Relaxed structures from a DFT study of these cases:
- a 2-atom Sb cluster on bare α-Al2O3(0001)
- a single Sb adatom on bare α-Al2O3(0001)
- a 3-atom Sb cluster on bare α-Al2O3(0001)
- a 4-atom Sb cluster on bare α-Al2O3(0001)
- a 5-atom Sb cluster on bare α-Al2O3(0001)
- a 6-atom Sb cluster on bare α-Al2O3(0001)

They can include metastable forms and reference structures, such as a clean host or a free molecule. Learned potentials proposed many of the starting structures, and made any amorphous part.

A slab (Al56O84Sb3, net moment 1 μB), relaxed in r2SCAN+rVV10 with the first 35 atoms held:
143
Lattice="12.5758 0 0 -6.2879 10.891 0 0 0 25.3" pbc="T T F"
Al 0.001 0 2
Al 8.085 1.556 2
Al 3.594 3.112 2
Al -0.897 4.668 2
Al 7.187 6.224 2
Al 2.696 7.78 2
Al -1.796 9.336 2
O 11.002 0.59 2.137
O 1.299 1.069 2.137
O 3.871 1.453 2.137
O 6.511 2.146 2.137
O 9.383 2.625 2.137
O -0.621 3.009 2.137
O 2.019 3.702 2.137
O 4.892 4.181 2.137
O 7.464 4.565 2.137
O -2.472 5.258 2.137
O 0.401 5.737 2.137
O 2.972 6.121 2.137
O 5.612 6.814 2.137
O -4.091 7.293 2.137
O -1.519 7.677 2.137
O 1.121 8.369 2.137
O 3.994 8.848 2.137
O 6.565 9.233 2.137
O -3.37 9.925 2.137
O -0.498 10.404 2.137
O 2.074 10.789 2.137
Al 5.39 1.038 3.002
Al 0.899 2.593 3.002
Al 8.984 4.149 3.002
Al 4.492 5.705 3.002
Al 0.001 7.261 3.002
Al -4.49 8.817 3.002
Al 3.594 10.373 3.002
Al 2.697 0.518 3.286
Al 10.785 2.068 3.277
Al 6.281 3.63 3.277
Al 1.799 5.185 3.282
Al -2.689 6.749 3.281
Al 5.388 8.304 3.283
Al 0.897 9.85 3.281
O 4.273 0.06 4.277
O 6.781 0.557 4.266
O 9.593 0.958 4.287
O -0.211 1.622 4.276
O 2.299 2.119 4.275
O 5.107 2.492 4.278
O 7.879 3.17 4.273
O 10.386 3.68 4.284
O 0.618 4.045 4.276
O 3.39 4.727 4.279
O 5.919 5.227 4.3
O 8.681 5.599 4.288
O -1.126 6.266 4.296
O 1.4 6.779 4.282
O 4.211 7.15 4.28
O 6.967 7.852 4.28
O -3.093 8.337 4.28
O -0.293 8.698 4.273
O 2.483 9.399 4.275
O 4.995 9.905 4.281
O -4.782 10.269 4.286
Al 0 0.011 5.189
Al 8.054 1.532 5.151
Al 3.594 3.104 5.178
Al -0.866 4.648 5.195
Al 7.183 6.27 5.19
Al 2.697 7.781 5.177
Al -1.795 9.333 5.182
Al 8.981 4.147 5.469
Al 5.379 1.029 5.619
Al 0.914 2.584 5.591
Al 4.494 5.702 5.585
Al -0.006 7.259 5.591
Al -4.492 8.834 5.594
Al 3.607 10.374 5.609
O 8.367 0.13 6.427
O 6.716 2.054 6.448
O -0.68 10.282 6.443
O 11.194 0.497 6.465
O 1.12 0.975 6.491
O 3.863 1.669 6.452
O -0.593 3.218 6.472
O 2.2 3.588 6.481
O 4.718 4.086 6.476
O -2.378 5.103 6.537
O 0.199 5.632 6.485
O 2.99 6.321 6.479
O 5.806 6.671 6.499
O 8.286 7.202 6.474
O -1.516 7.875 6.484
O 1.295 8.254 6.473
O 3.818 8.736 6.46
O 6.568 9.439 6.496
O -3.198 9.813 6.485
O 9.189 2.639 6.563
O 7.556 4.687 6.576
Al 2.718 0.518 7.496
Al 10.815 2.064 7.515
Al 6.238 3.588 7.467
Al 1.817 5.178 7.479
Al -2.695 6.779 7.523
Al 5.376 8.32 7.502
Al 0.894 9.862 7.469
Al 8.074 1.497 7.726
Al 3.615 3.075 7.767
Al -0.866 4.658 7.81
Al 7.19 6.239 7.809
Al 2.704 7.796 7.753
Al -1.78 9.369 7.767
Al 6.272 10.886 7.777
Al 9.034 4.173 8.012
O 6.931 0.45 8.557
O 9.607 1.104 8.552
O 2.488 1.997 8.644
O 5.145 2.635 8.588
O -2.028 3.555 8.586
O 0.653 4.244 8.644
O 3.213 4.614 8.622
O 6.071 5.085 8.637
O 8.722 5.783 8.587
O -1.277 6.204 8.621
O 1.59 6.67 8.616
O 4.22 7.356 8.626
O -2.911 8.253 8.639
O -0.266 8.924 8.627
O 2.309 9.323 8.593
O 5.121 9.803 8.643
O -4.772 10.482 8.638
O -2.163 10.89 8.61
O -0.387 1.521 8.654
O 7.753 3.075 8.687
O 6.784 7.764 8.651
Al 0.917 2.584 8.801
Al 4.496 5.696 8.767
Al 0.02 7.271 8.782
Al -4.487 8.831 8.805
Al 3.561 10.383 9.063
Al 5.408 1.011 9.171
Sb 7.782 3.264 10.83
Sb 8.694 0.692 11.574
Sb 6.002 1.315 11.826

A slab (Al56O84Sb3, net moment 1 μB), relaxed in r2SCAN+rVV10 with the first 35 atoms held:
143
Lattice="12.5758 0 0 -6.2879 10.891 0 0 0 25.3" pbc="T T F"
Al 0.001 0 2
Al 8.085 1.556 2
Al 3.594 3.112 2
Al -0.897 4.668 2
Al 7.187 6.224 2
Al 2.696 7.78 2
Al -1.796 9.336 2
O 11.002 0.59 2.137
O 1.299 1.069 2.137
O 3.871 1.453 2.137
O 6.511 2.146 2.137
O 9.383 2.625 2.137
O -0.621 3.009 2.137
O 2.019 3.702 2.137
O 4.892 4.181 2.137
O 7.464 4.565 2.137
O -2.472 5.258 2.137
O 0.401 5.737 2.137
O 2.972 6.121 2.137
O 5.612 6.814 2.137
O -4.091 7.293 2.137
O -1.519 7.677 2.137
O 1.121 8.369 2.137
O 3.994 8.848 2.137
O 6.565 9.233 2.137
O -3.37 9.925 2.137
O -0.498 10.404 2.137
O 2.074 10.789 2.137
Al 5.39 1.038 3.002
Al 0.899 2.593 3.002
Al 8.984 4.149 3.002
Al 4.492 5.705 3.002
Al 0.001 7.261 3.002
Al -4.49 8.817 3.002
Al 3.594 10.373 3.002
Al 2.687 0.519 3.277
Al 10.783 2.074 3.283
Al 6.294 3.638 3.282
Al 1.795 5.189 3.283
Al -2.697 6.738 3.285
Al 5.393 8.298 3.286
Al 0.904 9.848 3.28
O 4.289 0.054 4.277
O 6.793 0.564 4.287
O 9.596 0.931 4.277
O -0.21 1.62 4.269
O 2.326 2.117 4.29
O 5.092 2.487 4.282
O 7.856 3.156 4.298
O 10.377 3.671 4.281
O 0.615 4.047 4.282
O 3.379 4.746 4.27
O 5.894 5.228 4.28
O 8.692 5.589 4.276
O -1.11 6.291 4.288
O 1.398 6.794 4.287
O 4.204 7.16 4.285
O 6.972 7.837 4.277
O -3.093 8.332 4.277
O -0.291 8.734 4.302
O 2.477 9.397 4.282
O 4.99 9.897 4.272
O -4.77 10.265 4.271
Al 8.114 1.539 5.197
Al 3.59 3.16 5.174
Al -0.904 4.664 5.184
Al 7.191 6.222 5.183
Al 2.698 7.785 5.187
Al -1.828 9.313 5.171
Al -6.285 10.888 5.163
Al 5.39 1.036 5.468
Al 0.898 2.597 5.603
Al 8.978 4.149 5.595
Al 4.498 5.723 5.593
Al 0.009 7.26 5.596
Al -4.504 8.809 5.62
Al 3.606 10.366 5.592
O 1.116 0.959 6.423
O 6.552 9.447 6.442
O 8.384 0.103 6.477
O 11.178 0.481 6.47
O 6.607 1.989 6.535
O 9.181 2.52 6.486
O -0.622 3.224 6.457
O 2.23 3.58 6.458
O 4.704 4.091 6.464
O 7.468 4.766 6.486
O -2.301 5.146 6.485
O 0.224 5.637 6.491
O 2.98 6.328 6.486
O 5.792 6.706 6.482
O 8.306 7.176 6.455
O -1.501 7.907 6.479
O 1.29 8.267 6.498
O 3.81 8.751 6.486
O -3.162 9.826 6.458
O 3.967 1.579 6.551
O -0.695 10.416 6.59
Al 2.626 0.505 7.428
Al 10.81 2.069 7.479
Al 6.285 3.669 7.52
Al 1.798 5.165 7.496
Al -2.713 6.747 7.494
Al 5.423 8.306 7.491
Al 0.932 9.851 7.539
Al -6.273 10.88 7.741
Al 8.12 1.548 7.812
Al 3.592 3.127 7.784
Al -0.878 4.646 7.769
Al 7.2 6.262 7.772
Al 2.708 7.77 7.766
Al -1.829 9.295 7.774
Al 5.438 1.066 8.008
O 2.447 1.991 8.542
O -4.741 10.436 8.542
O 6.953 0.452 8.595
O 9.637 1.13 8.645
O -0.368 1.525 8.585
O 5.121 2.674 8.576
O 7.7 3.09 8.621
O -2.01 3.55 8.628
O 0.64 4.194 8.629
O 3.202 4.643 8.646
O 6.075 5.141 8.641
O 8.709 5.811 8.638
O -1.294 6.184 8.623
O 1.58 6.662 8.634
O 4.227 7.37 8.635
O 6.82 7.784 8.61
O -2.968 8.238 8.605
O -0.293 8.907 8.639
O 5.188 9.786 8.63
O 4.138 0 8.697
O 2.315 9.293 8.653
Al 8.997 4.156 8.775
Al 4.499 5.716 8.807
Al 0.005 7.249 8.784
Al 3.616 10.363 8.804
Al 0.91 2.552 9.057
Al -4.505 8.834 9.168
Sb 4.252 0.146 10.838
Sb 1.768 1.27 11.572
Sb -4.132 9.425 11.823

A slab (Al56O84Sb3, net moment 1 μB), relaxed in r2SCAN+rVV10 with the first 35 atoms held:
143
Lattice="12.5758 0 0 -6.2879 10.891 0 0 0 25.3" pbc="T T F"
Al 0.001 0 2
Al 8.085 1.556 2
Al 3.594 3.112 2
Al -0.897 4.668 2
Al 7.187 6.224 2
Al 2.696 7.78 2
Al -1.796 9.336 2
O 11.002 0.59 2.137
O 1.299 1.069 2.137
O 3.871 1.453 2.137
O 6.511 2.146 2.137
O 9.383 2.625 2.137
O -0.621 3.009 2.137
O 2.019 3.702 2.137
O 4.892 4.181 2.137
O 7.464 4.565 2.137
O -2.472 5.258 2.137
O 0.401 5.737 2.137
O 2.972 6.121 2.137
O 5.612 6.814 2.137
O -4.091 7.293 2.137
O -1.519 7.677 2.137
O 1.121 8.369 2.137
O 3.994 8.848 2.137
O 6.565 9.233 2.137
O -3.37 9.925 2.137
O -0.498 10.404 2.137
O 2.074 10.789 2.137
Al 5.39 1.038 3.002
Al 0.899 2.593 3.002
Al 8.984 4.149 3.002
Al 4.492 5.705 3.002
Al 0.001 7.261 3.002
Al -4.49 8.817 3.002
Al 3.594 10.373 3.002
Al 2.695 0.521 3.288
Al 10.784 2.067 3.279
Al 6.28 3.632 3.284
Al 1.803 5.186 3.287
Al -2.691 6.75 3.282
Al 5.389 8.301 3.286
Al 0.898 9.851 3.285
O 4.274 0.06 4.286
O 6.778 0.553 4.271
O 9.581 0.956 4.29
O -0.216 1.628 4.272
O 2.305 2.119 4.278
O 5.104 2.49 4.281
O 7.877 3.167 4.283
O 10.386 3.687 4.277
O 0.62 4.047 4.278
O 3.391 4.733 4.277
O 5.917 5.225 4.299
O 8.693 5.601 4.288
O -1.129 6.272 4.303
O 1.397 6.784 4.289
O 4.21 7.151 4.281
O 6.972 7.845 4.277
O -3.087 8.337 4.283
O -0.293 8.705 4.288
O 2.476 9.4 4.283
O 4.991 9.899 4.27
O -4.776 10.264 4.273
Al 0.003 0.004 5.163
Al 8.046 1.529 5.175
Al 3.594 3.116 5.184
Al -0.862 4.652 5.172
Al 7.187 6.258 5.197
Al 2.703 7.776 5.185
Al -1.801 9.335 5.187
Al 8.986 4.151 5.468
Al 5.372 1.034 5.595
Al 0.913 2.586 5.621
Al 4.495 5.701 5.597
Al -0.001 7.269 5.598
Al -4.491 8.831 5.594
Al 3.591 10.37 5.606
O 11.189 0.486 6.423
O 1.121 0.95 6.441
O 8.362 0.141 6.46
O 3.874 1.663 6.484
O 6.682 2.027 6.466
O -0.639 3.24 6.458
O 2.209 3.605 6.457
O 4.716 4.084 6.488
O 7.553 4.726 6.537
O 0.193 5.638 6.482
O 2.984 6.325 6.486
O 5.805 6.69 6.488
O 8.296 7.209 6.478
O -1.515 7.874 6.5
O 1.295 8.266 6.493
O 3.808 8.739 6.458
O 6.571 9.439 6.471
O -3.194 9.815 6.487
O -0.68 10.308 6.487
O 9.227 2.645 6.551
O -2.382 5.082 6.589
Al 10.827 2.021 7.427
Al 2.672 0.543 7.49
Al 6.257 3.608 7.522
Al 1.803 5.168 7.495
Al -2.708 6.772 7.538
Al 5.38 8.328 7.481
Al 0.919 9.865 7.498
Al 0.002 0.017 7.741
Al 8.074 1.546 7.786
Al 3.555 3.104 7.773
Al -0.846 4.66 7.776
Al 7.177 6.259 7.813
Al 2.705 7.808 7.77
Al -1.794 9.351 7.767
Al 8.933 4.176 8.008
O 9.632 1.123 8.545
O -0.378 1.567 8.537
O 6.956 0.452 8.648
O 2.427 2.014 8.613
O 5.087 2.689 8.642
O 7.701 3.097 8.578
O 0.638 4.202 8.612
O 3.191 4.637 8.638
O 6.051 5.123 8.622
O 8.71 5.795 8.595
O -1.277 6.184 8.641
O 1.581 6.678 8.624
O 4.221 7.375 8.629
O 6.781 7.78 8.647
O -0.27 8.928 8.636
O 2.338 9.348 8.629
O 5.151 9.81 8.587
O -4.78 10.491 8.63
O -2.206 10.867 8.636
O -2.07 3.586 8.696
O -2.916 8.25 8.654
Al 5.378 1.038 8.81
Al 4.481 5.713 8.778
Al 0.01 7.271 8.785
Al -4.493 8.842 8.807
Al 3.624 10.402 9.068
Al 0.889 2.57 9.161
Sb 10.316 3.63 10.837
Sb 10.462 0.912 11.578
Sb 0.137 2.508 11.813

A slab (Al56O84Sb3, net moment 1 μB), relaxed in r2SCAN+rVV10 with the first 35 atoms held:
143
Lattice="12.5758 0 0 -6.2879 10.891 0 0 0 25.3" pbc="T T F"
Al 0.001 0 2
Al 8.085 1.556 2
Al 3.594 3.112 2
Al -0.897 4.668 2
Al 7.187 6.224 2
Al 2.696 7.78 2
Al -1.796 9.336 2
O 11.002 0.59 2.137
O 1.299 1.069 2.137
O 3.871 1.453 2.137
O 6.511 2.146 2.137
O 9.383 2.625 2.137
O -0.621 3.009 2.137
O 2.019 3.702 2.137
O 4.892 4.181 2.137
O 7.464 4.565 2.137
O -2.472 5.258 2.137
O 0.401 5.737 2.137
O 2.972 6.121 2.137
O 5.612 6.814 2.137
O -4.091 7.293 2.137
O -1.519 7.677 2.137
O 1.121 8.369 2.137
O 3.994 8.848 2.137
O 6.565 9.233 2.137
O -3.37 9.925 2.137
O -0.498 10.404 2.137
O 2.074 10.789 2.137
Al 5.39 1.038 3.002
Al 0.899 2.593 3.002
Al 8.984 4.149 3.002
Al 4.492 5.705 3.002
Al 0.001 7.261 3.002
Al -4.49 8.817 3.002
Al 3.594 10.373 3.002
Al 2.697 0.518 3.285
Al 10.783 2.075 3.281
Al 6.288 3.633 3.283
Al 1.797 5.185 3.285
Al -2.695 6.745 3.284
Al 5.393 8.296 3.284
Al 0.895 9.853 3.284
O 4.286 0.065 4.276
O 6.8 0.558 4.287
O 9.591 0.934 4.288
O -0.219 1.614 4.285
O 2.3 2.114 4.284
O 5.107 2.49 4.283
O 7.868 3.175 4.28
O 10.382 3.671 4.28
O 0.61 4.042 4.281
O 3.383 4.734 4.278
O 5.896 5.232 4.281
O 8.695 5.596 4.277
O -1.116 6.281 4.283
O 1.399 6.781 4.281
O 4.2 7.166 4.289
O 6.97 7.843 4.275
O -3.087 8.339 4.277
O -0.288 8.711 4.281
O 2.481 9.397 4.287
O 4.989 9.903 4.279
O -4.773 10.272 4.275
Al 8.078 1.564 5.176
Al 3.596 3.114 5.174
Al -0.899 4.663 5.171
Al 7.191 6.233 5.177
Al 2.684 7.774 5.183
Al -1.799 9.337 5.178
Al -6.273 10.884 5.163
Al 5.387 1.032 5.588
Al 0.909 2.593 5.605
Al 8.977 4.164 5.572
Al 4.498 5.708 5.585
Al -0.009 7.256 5.586
Al -4.482 8.815 5.614
Al 3.596 10.369 5.553
O 8.303 7.175 6.449
O 6.557 9.45 6.439
O 8.404 0.091 6.515
O 11.163 0.48 6.499
O 1.092 0.976 6.492
O 3.882 1.658 6.481
O 6.693 2.025 6.479
O 9.191 2.538 6.469
O -0.622 3.207 6.465
O 2.213 3.596 6.459
O 4.715 4.091 6.479
O 7.481 4.765 6.487
O -2.307 5.13 6.496
O 0.213 5.629 6.473
O 2.987 6.332 6.48
O 5.787 6.703 6.476
O -1.511 7.877 6.48
O 1.291 8.245 6.474
O 3.81 8.79 6.515
O -3.177 9.827 6.452
O -0.676 10.309 6.482
Al 10.765 2.089 7.388
Al 2.69 0.506 7.487
Al 6.29 3.639 7.478
Al 1.799 5.167 7.469
Al -2.709 6.763 7.488
Al 5.425 8.297 7.489
Al 0.875 9.834 7.489
Al 3.592 3.105 7.749
Al -6.243 10.848 7.737
Al 8.078 1.555 7.77
Al -0.879 4.659 7.752
Al 7.199 6.254 7.761
Al 2.688 7.758 7.771
Al -1.831 9.33 7.763
Al 3.579 10.34 8.488
O 6.966 0.445 8.63
O 9.642 1.139 8.6
O 2.479 2.003 8.624
O 5.12 2.697 8.618
O 7.695 3.079 8.626
O -2.01 3.533 8.618
O 0.636 4.216 8.594
O 3.2 4.631 8.625
O 6.08 5.127 8.622
O 8.709 5.818 8.634
O -1.299 6.174 8.628
O 1.562 6.651 8.622
O 4.222 7.362 8.622
O 6.822 7.785 8.589
O -2.954 8.236 8.606
O -0.299 8.91 8.626
O 2.269 9.282 8.62
O 5.179 9.8 8.619
O -4.749 10.447 8.592
O -2.195 10.861 8.632
O -0.376 1.528 8.681
Al 8.987 4.161 8.696
Al 5.39 1.037 8.768
Al 4.5 5.703 8.762
Al -0.01 7.254 8.774
Al 0.98 2.627 9.094
Al -4.485 8.827 9.138
Sb -1.003 1.832 10.748
Sb -4.954 8.798 11.834
Sb 0.69 0.415 12.366

A slab (Al56O84Sb3, net moment 1 μB), relaxed in PBEsol with the first 35 atoms held:
143
Lattice="12.5758 0 0 -6.2879 10.891 0 0 0 25.3" pbc="T T F"
Al 0.001 0 2
Al 8.085 1.556 2
Al 3.594 3.112 2
Al -0.897 4.668 2
Al 7.187 6.224 2
Al 2.696 7.78 2
Al -1.796 9.336 2
O 11.002 0.59 2.137
O 1.299 1.069 2.137
O 3.871 1.453 2.137
O 6.511 2.146 2.137
O 9.383 2.625 2.137
O -0.621 3.009 2.137
O 2.019 3.702 2.137
O 4.892 4.181 2.137
O 7.464 4.565 2.137
O -2.472 5.258 2.137
O 0.401 5.737 2.137
O 2.972 6.121 2.137
O 5.612 6.814 2.137
O -4.091 7.293 2.137
O -1.519 7.677 2.137
O 1.121 8.369 2.137
O 3.994 8.848 2.137
O 6.565 9.233 2.137
O -3.37 9.925 2.137
O -0.498 10.404 2.137
O 2.074 10.789 2.137
Al 5.39 1.038 3.002
Al 0.899 2.593 3.002
Al 8.984 4.149 3.002
Al 4.492 5.705 3.002
Al 0.001 7.261 3.002
Al -4.49 8.817 3.002
Al 3.594 10.373 3.002
Al 2.687 0.519 3.291
Al 10.783 2.074 3.297
Al 6.294 3.638 3.295
Al 1.795 5.189 3.297
Al -2.697 6.738 3.299
Al 5.393 8.298 3.3
Al 0.903 9.848 3.293
O 4.287 0.056 4.285
O 6.794 0.561 4.296
O 9.598 0.932 4.288
O -0.211 1.62 4.279
O 2.325 2.115 4.299
O 5.095 2.49 4.29
O 7.854 3.158 4.309
O 10.376 3.669 4.29
O 0.617 4.048 4.292
O 3.379 4.747 4.281
O 5.895 5.227 4.291
O 8.694 5.589 4.286
O -1.112 6.291 4.3
O 1.398 6.791 4.298
O 4.206 7.161 4.296
O 6.97 7.838 4.288
O -3.092 8.33 4.287
O -0.29 8.733 4.312
O 2.474 9.398 4.293
O 4.988 9.895 4.282
O -4.768 10.264 4.28
Al 8.113 1.541 5.211
Al 3.59 3.158 5.188
Al -0.904 4.661 5.198
Al 7.193 6.223 5.197
Al 2.698 7.784 5.2
Al -1.827 9.315 5.185
Al -6.285 10.887 5.176
Al 5.39 1.036 5.481
Al 0.898 2.596 5.622
Al 8.978 4.148 5.608
Al 4.499 5.723 5.608
Al 0.007 7.258 5.61
Al -4.504 8.81 5.636
Al 3.605 10.367 5.606
O 1.117 0.956 6.44
O 8.384 0.102 6.5
O 11.174 0.482 6.493
O 9.182 2.522 6.508
O -0.624 3.225 6.474
O 2.231 3.582 6.477
O 4.707 4.093 6.487
O 7.471 4.765 6.51
O -2.304 5.144 6.508
O 0.225 5.639 6.514
O 2.982 6.326 6.508
O 5.791 6.707 6.507
O 8.307 7.176 6.476
O -1.502 7.903 6.503
O 1.286 8.265 6.521
O 3.808 8.754 6.508
O 6.551 9.447 6.46
O -3.161 9.825 6.476
O 3.965 1.584 6.566
O 6.608 1.991 6.553
O -0.694 10.413 6.604
Al 2.629 0.505 7.453
Al 10.812 2.07 7.507
Al 6.285 3.669 7.548
Al 1.798 5.16 7.524
Al -2.713 6.747 7.522
Al 5.425 8.309 7.517
Al 0.928 9.852 7.564
Al 8.117 1.547 7.839
Al 3.591 3.127 7.809
Al -0.876 4.643 7.796
Al 7.202 6.262 7.8
Al 2.707 7.77 7.793
Al -1.831 9.298 7.802
Al -6.27 10.884 7.765
Al 5.437 1.068 8.03
O 6.95 0.449 8.631
O -0.373 1.524 8.621
O 2.451 1.986 8.578
O 5.121 2.678 8.613
O 6.815 7.782 8.649
O -2.963 8.235 8.648
O -4.739 10.442 8.572
O 4.131 0.005 8.716
O 9.636 1.139 8.681
O 7.69 3.086 8.656
O -2.002 3.543 8.665
O 0.642 4.197 8.663
O 3.196 4.638 8.683
O 6.083 5.136 8.678
O 8.71 5.821 8.676
O -1.303 6.179 8.656
O 1.588 6.654 8.669
O 4.229 7.383 8.67
O -0.294 8.918 8.674
O 2.304 9.29 8.688
O 5.198 9.783 8.664
Al 8.997 4.156 8.753
Al 4.499 5.718 8.792
Al 0.005 7.248 8.762
Al 3.616 10.362 8.786
Al 0.909 2.55 9.113
Al -4.506 8.838 9.201
Sb 4.256 0.169 10.868
Sb 1.835 1.392 11.603
Sb -4.195 9.54 11.846

A slab (Al56O84Sb3, net moment 1 μB), relaxed in rev-vdW-DF2 with the first 35 atoms held:
143
Lattice="12.5758 0 0 -6.2879 10.891 0 0 0 25.3" pbc="T T F"
Al 0.001 0 2
Al 8.085 1.556 2
Al 3.594 3.112 2
Al -0.897 4.668 2
Al 7.187 6.224 2
Al 2.696 7.78 2
Al -1.796 9.336 2
O 11.002 0.59 2.137
O 1.299 1.069 2.137
O 3.871 1.453 2.137
O 6.511 2.146 2.137
O 9.383 2.625 2.137
O -0.621 3.009 2.137
O 2.019 3.702 2.137
O 4.892 4.181 2.137
O 7.464 4.565 2.137
O -2.472 5.258 2.137
O 0.401 5.737 2.137
O 2.972 6.121 2.137
O 5.612 6.814 2.137
O -4.091 7.293 2.137
O -1.519 7.677 2.137
O 1.121 8.369 2.137
O 3.994 8.848 2.137
O 6.565 9.233 2.137
O -3.37 9.925 2.137
O -0.498 10.404 2.137
O 2.074 10.789 2.137
Al 5.39 1.038 3.002
Al 0.899 2.593 3.002
Al 8.984 4.149 3.002
Al 4.492 5.705 3.002
Al 0.001 7.261 3.002
Al -4.49 8.817 3.002
Al 3.594 10.373 3.002
Al 2.687 0.519 3.299
Al 10.783 2.075 3.305
Al 6.295 3.638 3.303
Al 1.795 5.189 3.305
Al -2.697 6.738 3.306
Al 5.393 8.298 3.308
Al 0.904 9.848 3.302
O 4.286 0.055 4.297
O 6.794 0.56 4.308
O 9.598 0.933 4.296
O -0.212 1.621 4.288
O 2.326 2.114 4.309
O 5.095 2.49 4.301
O 7.854 3.157 4.319
O 10.377 3.669 4.3
O 0.617 4.049 4.302
O 3.376 4.746 4.29
O 5.894 5.225 4.3
O 8.694 5.591 4.296
O -1.112 6.292 4.308
O 1.398 6.791 4.307
O 4.205 7.161 4.304
O 6.97 7.838 4.297
O -3.093 8.33 4.296
O -0.289 8.736 4.323
O 2.475 9.398 4.302
O 4.991 9.895 4.292
O -4.768 10.266 4.291
Al 8.115 1.54 5.222
Al 3.591 3.158 5.2
Al -0.903 4.664 5.21
Al 7.191 6.222 5.208
Al 2.698 7.784 5.211
Al -1.827 9.313 5.197
Al -6.285 10.889 5.188
Al 5.391 1.036 5.5
Al 0.898 2.598 5.635
Al 8.979 4.149 5.63
Al 4.497 5.723 5.627
Al 0.008 7.259 5.63
Al 3.606 10.365 5.626
Al -4.505 8.809 5.65
O 8.382 0.102 6.516
O 11.177 0.484 6.508
O 1.117 0.959 6.461
O 9.185 2.518 6.526
O -0.624 3.223 6.496
O 2.228 3.582 6.498
O 4.706 4.09 6.503
O 7.466 4.765 6.525
O -2.301 5.149 6.525
O 0.226 5.637 6.53
O 2.977 6.325 6.525
O 5.791 6.708 6.521
O 8.309 7.176 6.495
O -1.504 7.904 6.519
O 1.29 8.27 6.537
O 3.813 8.748 6.525
O 6.55 9.445 6.481
O -3.164 9.826 6.497
O 3.962 1.58 6.588
O 6.609 1.994 6.574
O -0.69 10.411 6.627
Al 2.625 0.506 7.474
Al 10.811 2.069 7.524
Al 1.797 5.164 7.541
Al -2.711 6.747 7.539
Al 5.421 8.306 7.535
Al 6.285 3.671 7.562
Al 0.933 9.85 7.58
Al 3.59 3.128 7.831
Al -0.878 4.646 7.817
Al 7.2 6.261 7.819
Al 2.708 7.769 7.813
Al -1.829 9.294 7.824
Al -6.273 10.882 7.789
Al 8.122 1.548 7.857
Al 5.437 1.066 8.072
O -0.37 1.525 8.646
O 2.447 1.989 8.606
O 5.121 2.679 8.64
O -4.741 10.439 8.602
O 6.957 0.449 8.657
O 9.637 1.135 8.711
O 7.696 3.088 8.684
O -2.006 3.547 8.693
O 0.64 4.198 8.689
O 3.198 4.64 8.711
O 6.079 5.139 8.706
O 8.709 5.815 8.702
O -1.299 6.181 8.689
O 1.584 6.659 8.698
O 4.226 7.374 8.7
O 6.815 7.78 8.672
O -2.965 8.235 8.672
O -0.292 8.91 8.705
O 2.311 9.289 8.718
O 5.192 9.784 8.694
O 4.137 0 8.754
Al 8.997 4.155 8.863
Al 4.499 5.715 8.893
Al 0.004 7.247 8.871
Al 3.616 10.362 8.889
Al 0.908 2.553 9.147
Al -4.508 8.835 9.233
Sb 4.268 0.151 10.929
Sb 1.824 1.388 11.689
Sb -4.206 9.5 11.904
